Relaxed structures: Pnma YF3(010) on Cmce Ba5Sb4(201)

4 cells of YF3(010) on 1 of Ba5Sb4(201), with [001] along [010]; the film is strained by +4.4% and +0.0% in the plane and −1.0% along its normal. The learned potential PET-MAD placed the film on the substrate, for up to three pairs of terminations. DFT then relaxed up to 6 Å on each side of the interface, with the rest of the substrate held and the rest of the film rigid, and the same atoms of each slab alone.

The strained slab of Pnma YF3(010) alone (144 F and 48 Y atoms), relaxed in r2SCAN+rVV10:
192
Lattice="9.0642 0 0 -4.5321 12.7378 0 0 0 33.6" pbc="T T F"
F 1.094 0.851 7.086
F 5.626 0.851 7.086
F 0.26 4.035 7.086
F 4.792 4.035 7.086
F 1.094 7.22 7.086
F 5.626 7.22 7.086
F 0.26 10.404 7.086
F 4.792 10.404 7.086
F 3.507 0.059 8.241
F 8.039 0.059 8.241
F 2.379 3.244 8.241
F 6.911 3.244 8.241
F -1.025 6.427 8.241
F 3.507 6.427 8.241
F -2.153 9.613 8.241
F 2.379 9.613 8.241
Y -0.138 2.231 8.32
Y 4.394 2.231 8.32
Y 1.491 5.416 8.32
Y 6.023 5.416 8.32
Y -0.138 8.6 8.32
Y 4.394 8.6 8.32
Y -3.041 11.785 8.32
Y 1.491 11.785 8.32
F 1.165 0.907 9.636
F 5.697 0.907 9.636
F 0.188 4.091 9.636
F 4.721 4.091 9.636
F 1.165 7.276 9.636
F 5.697 7.276 9.636
F 0.188 10.46 9.636
F 4.721 10.46 9.636
F 3.467 2.018 10.428
F 7.999 2.018 10.428
F 2.419 5.203 10.428
F 6.951 5.203 10.428
F -1.065 8.387 10.428
F 3.467 8.387 10.428
F -2.113 11.572 10.428
F 2.419 11.572 10.428
Y 2.062 0.708 11.724
Y 6.594 0.708 11.724
F 1.353 2.868 11.736
F 5.885 2.868 11.736
Y -0.71 3.893 11.724
Y 3.822 3.893 11.724
F 0 6.051 11.735
F 4.533 6.051 11.735
Y -2.47 7.077 11.724
Y 2.062 7.077 11.724
F -3.179 9.236 11.736
F 1.353 9.236 11.736
Y -0.71 10.261 11.724
Y 3.822 10.261 11.724
F 0 12.42 11.735
F 4.533 12.42 11.735
F 3.501 1.993 12.987
F 8.033 1.993 12.987
F 2.383 5.177 12.986
F 6.915 5.177 12.986
F -1.031 8.362 12.987
F 3.501 8.362 12.987
F -2.149 11.546 12.986
F 2.383 11.546 12.986
F 1.237 0.902 13.843
F 5.769 0.902 13.843
F 0.115 4.087 13.843
F 4.647 4.087 13.843
F 1.237 7.271 13.843
F 5.769 7.271 13.843
F 0.115 10.456 13.843
F 4.647 10.456 13.843
F 3.637 0.018 15.105
F 8.169 0.018 15.105
Y -0.216 2.182 15.107
Y 4.316 2.182 15.107
F 2.246 3.2 15.107
F 6.778 3.2 15.107
Y 1.572 5.366 15.107
Y 6.104 5.366 15.107
F -0.895 6.387 15.105
F 3.637 6.387 15.105
Y -0.216 8.55 15.107
Y 4.316 8.55 15.107
F -2.286 9.569 15.107
F 2.246 9.569 15.107
Y -2.96 11.735 15.107
Y 1.572 11.735 15.107
F 1.235 0.903 16.373
F 5.767 0.903 16.373
F 0.117 4.089 16.371
F 4.649 4.089 16.371
F 1.235 7.271 16.373
F 5.767 7.271 16.373
F 0.117 10.457 16.371
F 4.649 10.457 16.371
F 3.503 1.994 17.228
F 8.035 1.994 17.228
F 2.382 5.178 17.227
F 6.914 5.178 17.227
F -1.029 8.363 17.228
F 3.503 8.363 17.228
F -2.15 11.546 17.227
F 2.382 11.546 17.227
Y 2.048 0.714 18.491
Y 6.58 0.714 18.491
F 1.371 2.879 18.491
F 5.904 2.879 18.491
Y -0.697 3.899 18.491
Y 3.836 3.899 18.491
F -0.019 6.063 18.493
F 4.513 6.063 18.493
Y -2.485 7.083 18.491
Y 2.048 7.083 18.491
F -3.161 9.248 18.491
F 1.371 9.248 18.491
Y -0.697 10.268 18.491
Y 3.835 10.268 18.491
F -0.019 12.432 18.493
F 4.513 12.432 18.493
F 3.501 1.993 19.757
F 8.033 1.993 19.757
F 2.383 5.177 19.756
F 6.915 5.177 19.756
F -1.031 8.362 19.757
F 3.501 8.362 19.757
F -2.149 11.546 19.756
F 2.383 11.546 19.756
F 1.237 0.902 20.613
F 5.769 0.902 20.613
F 0.115 4.087 20.613
F 4.647 4.087 20.613
F 1.237 7.271 20.613
F 5.769 7.271 20.613
F 0.115 10.456 20.613
F 4.647 10.456 20.613
F 3.624 0.024 21.869
F 8.156 0.024 21.869
Y -0.209 2.185 21.885
Y 4.323 2.185 21.885
F 2.263 3.21 21.869
F 6.795 3.21 21.869
Y 1.56 5.37 21.885
Y 6.092 5.37 21.885
F -0.908 6.393 21.869
F 3.624 6.393 21.869
Y -0.209 8.554 21.885
Y 4.323 8.554 21.885
F -2.27 9.579 21.869
F 2.262 9.579 21.869
Y -2.972 11.739 21.885
Y 1.56 11.739 21.885
F 1.206 0.879 23.174
F 5.738 0.879 23.174
F 0.147 4.062 23.174
F 4.68 4.062 23.174
F 1.206 7.248 23.174
F 5.738 7.248 23.174
F 0.147 10.431 23.174
F 4.68 10.431 23.174
F 3.434 1.986 23.979
F 7.966 1.986 23.979
F 2.45 5.17 23.98
F 6.982 5.17 23.98
F -1.099 8.355 23.979
F 3.434 8.355 23.979
F -2.082 11.539 23.98
F 2.45 11.539 23.98
Y 2.122 0.667 25.295
Y 6.655 0.667 25.295
Y -0.773 3.852 25.296
Y 3.759 3.852 25.296
Y -2.41 7.036 25.295
Y 2.122 7.036 25.295
Y -0.773 10.221 25.296
Y 3.759 10.221 25.296
F 1.246 2.843 25.372
F 5.778 2.843 25.372
F 0.109 6.025 25.374
F 4.641 6.025 25.374
F 1.246 9.212 25.372
F 5.778 9.212 25.372
F 0.109 12.394 25.374
F 4.641 12.394 25.374
F 3.359 2.052 26.542
F 7.891 2.052 26.542
F 2.524 5.237 26.54
F 7.056 5.237 26.54
F -1.174 8.421 26.542
F 3.359 8.421 26.542
F -2.008 11.606 26.54
F 2.524 11.606 26.54
